Relaxed surfaces of TiSi3Fe4 (P4/mmm)

Miller indices refer to the conventional cell with roughly a = 3.9 Å, c = 5.6 Å. A slab's termination, or an adsorbate's site, needn't be the most stable one. Unless it was free, the lattice is the bulk crystal's, which may come from another functional.

A (100) slab (12 Fe, 9 Si and 3 Ti atoms), relaxed in r2SCAN with the first 8 atoms held:
24
Lattice="3.9242 0 0 0 5.5522 0 0 0 24.5105" pbc="T T F"
Ti 0 0 11.274
Fe 1.962 1.44 11.274
Si 0 2.776 11.274
Fe 1.962 4.112 11.274
Si 1.962 0 13.236
Fe 0 1.44 13.236
Si 1.962 2.776 13.236
Fe 0 4.112 13.236
Ti 0 0 7.239
Si 0 2.776 7.231
Fe 1.962 1.51 7.476
Fe 1.962 4.042 7.476
Si 1.962 0 9.267
Fe 0 1.425 9.312
Fe 0 4.127 9.312
Si 1.962 2.776 9.375
Ti 0 0 15.226
Fe 1.962 1.449 15.174
Si 0 2.776 15.226
Fe 1.962 4.104 15.174
Si 1.962 0 17.122
Fe 0 1.433 17.142
Fe 0 4.119 17.142
Si 1.962 2.776 17.212

A (112) slab (24 Fe, 18 Si and 6 Ti atoms), relaxed in r2SCAN:
48
Lattice="5.5497 0 0 0 7.8502 0 0 0 24.5862" pbc="T T F"
Si 2.775 3.884 7.33
Ti 0 3.96 7.269
Si 2.775 0.035 7.382
Fe 1.374 1.912 7.42
Fe 4.175 1.912 7.42
Si 0 7.801 7.385
Fe 1.471 5.933 7.483
Fe 4.078 5.933 7.483
Si 0 1.959 9.323
Ti 2.775 1.963 9.333
Si 0 5.899 9.296
Fe 1.369 3.966 9.367
Fe 4.181 3.966 9.367
Si 2.775 5.889 9.374
Fe 1.387 7.808 9.361
Fe 4.163 7.808 9.361
Ti 0 0.005 11.32
Si 2.775 0.011 11.316
Si 0 3.922 11.297
Si 2.775 3.923 11.3
Fe 1.382 5.84 11.27
Fe 4.168 5.84 11.27
Fe 1.385 2.01 11.356
Fe 4.164 2.01 11.356
Fe 1.389 3.885 13.23
Fe 4.16 3.885 13.23
Fe 1.393 0.056 13.316
Fe 4.157 0.056 13.316
Si 0 1.972 13.286
Si 2.775 1.974 13.289
Si 0 5.884 13.27
Ti 2.775 5.891 13.266
Si 0 0.007 15.212
Fe 1.406 1.93 15.219
Fe 4.144 1.93 15.219
Fe 1.388 5.938 15.225
Fe 4.161 5.938 15.225
Ti 0 3.933 15.253
Si 2.775 3.937 15.263
Si 2.775 7.847 15.29
Fe 1.304 7.813 17.103
Fe 4.246 7.813 17.103
Fe 1.401 3.984 17.167
Fe 4.149 3.984 17.167
Si 0 5.861 17.204
Si 2.775 5.945 17.202
Ti 2.775 1.935 17.317
Si 0 2.011 17.256

A (101) slab (16 Fe, 12 Si and 4 Ti atoms), relaxed in r2SCAN with the first 10 atoms held:
32
Lattice="3.9242 0 0 0 6.799 0 0 0 27.4585" pbc="T T F"
Fe 1.962 1.093 12.097
Fe 0 4.577 12.157
Ti 0 2.269 12.928
Si 1.962 5.669 12.928
Fe 0 6.76 13.699
Fe 1.962 3.445 13.759
Si 1.962 1.137 14.53
Si 0 4.536 14.53
Fe 1.962 5.627 15.302
Fe 0 2.313 15.362
Fe 1.962 1.197 7.592
Si 0 2.328 8.071
Si 1.962 5.743 8.243
Fe 1.962 3.332 8.913
Fe 0 0.071 8.959
Ti 0 4.531 9.582
Si 1.962 1.115 9.802
Fe 0 2.228 10.519
Fe 1.962 5.697 10.59
Si 1.962 3.414 11.305
Si 0 6.786 11.313
Si 1.962 3.408 16.14
Ti 0 6.798 16.137
Fe 1.962 1.181 16.928
Fe 0 4.506 16.942
Si 0 2.302 17.686
Si 1.962 5.677 17.802
Fe 0 0.053 18.515
Fe 1.962 3.378 18.511
Si 1.962 0.997 19.394
Ti 0 4.578 19.36
Fe 0 2.069 19.869

A (113) slab (56 Fe, 42 Si and 14 Ti atoms), relaxed in r2SCAN:
112
Lattice="5.5497 0 0 0 20.0125 0 0 0 25.4779" pbc="T T F"
Ti 0 0.021 7.357
Si 2.775 0.177 7.417
Fe 1.398 1.971 7.851
Fe 4.152 1.971 7.851
Fe 1.39 11.9 7.968
Fe 4.16 11.9 7.968
Si 0 3.873 8.106
Si 2.775 3.888 8.114
Si 0 13.773 8.171
Si 2.775 13.793 8.164
Fe 1.382 5.734 8.526
Fe 4.168 5.734 8.526
Fe 1.372 15.65 8.53
Fe 4.178 15.65 8.53
Ti 2.775 17.672 8.681
Si 2.775 7.681 8.839
Ti 0 7.783 8.782
Si 0 17.589 8.831
Fe 1.485 9.686 9.325
Fe 4.065 9.686 9.325
Fe 1.362 19.638 9.277
Fe 4.188 19.638 9.277
Si 0 1.56 9.645
Si 2.775 1.544 9.673
Si 0 11.506 9.705
Si 2.775 11.591 9.729
Fe 1.39 3.427 10.045
Fe 4.16 3.427 10.045
Fe 1.38 13.417 10.099
Fe 4.169 13.417 10.099
Si 0 5.399 10.399
Ti 2.775 5.4 10.416
Ti 0 15.378 10.434
Si 2.775 15.385 10.402
Fe 1.367 7.353 10.83
Fe 4.183 7.353 10.83
Fe 1.405 17.351 10.804
Fe 4.144 17.351 10.804
Si 0 9.249 11.128
Si 2.775 9.215 11.203
Si 0 19.218 11.172
Si 2.775 19.222 11.16
Fe 1.385 1.107 11.511
Fe 4.164 1.107 11.511
Fe 1.386 11.12 11.579
Fe 4.164 11.12 11.579
Ti 0 3.093 11.963
Si 2.775 3.097 11.964
Si 0 13.093 12.009
Ti 2.775 13.097 12.015
Fe 1.381 5.051 12.415
Fe 4.169 5.051 12.415
Fe 1.392 15.062 12.434
Fe 4.157 15.062 12.434
Si 0 6.93 12.739
Si 2.775 6.93 12.739
Si 0 16.936 12.739
Si 2.775 16.936 12.739
Fe 1.392 18.81 13.044
Fe 4.157 18.81 13.044
Fe 1.381 8.809 13.063
Fe 4.169 8.809 13.063
Si 0 0.766 13.468
Ti 2.775 0.763 13.463
Ti 0 10.766 13.515
Si 2.775 10.762 13.514
Fe 1.386 2.739 13.899
Fe 4.164 2.739 13.899
Fe 1.385 12.752 13.967
Fe 4.164 12.752 13.967
Si 0 4.61 14.35
Si 2.775 4.644 14.275
Si 2.775 14.649 14.318
Si 0 14.654 14.306
Fe 1.367 6.507 14.648
Fe 4.183 6.507 14.648
Fe 1.405 16.521 14.674
Fe 4.144 16.521 14.674
Ti 0 18.493 15.044
Si 0 8.46 15.079
Ti 2.775 8.46 15.062
Si 2.775 18.487 15.075
Fe 1.38 0.443 15.378
Fe 4.169 0.443 15.378
Fe 1.39 10.432 15.433
Fe 4.16 10.432 15.433
Si 2.775 2.268 15.749
Si 0 2.353 15.773
Si 0 12.299 15.833
Si 2.775 12.315 15.805
Fe 1.485 4.174 16.153
Fe 4.065 4.174 16.153
Fe 1.362 14.234 16.201
Fe 4.188 14.234 16.201
Si 2.775 6.178 16.639
Si 0 16.283 16.647
Ti 0 6.076 16.695
Ti 2.775 16.2 16.796
Fe 1.372 18.222 16.948
Fe 4.178 18.222 16.948
Fe 1.382 8.125 16.952
Fe 4.168 8.125 16.952
Si 0 0.087 17.307
Si 2.775 0.066 17.313
Si 0 9.987 17.372
Si 2.775 9.971 17.363
Fe 1.39 1.96 17.51
Fe 4.16 1.96 17.51
Fe 1.398 11.889 17.626
Fe 4.152 11.889 17.626
Si 2.775 13.683 18.061
Ti 0 13.838 18.121
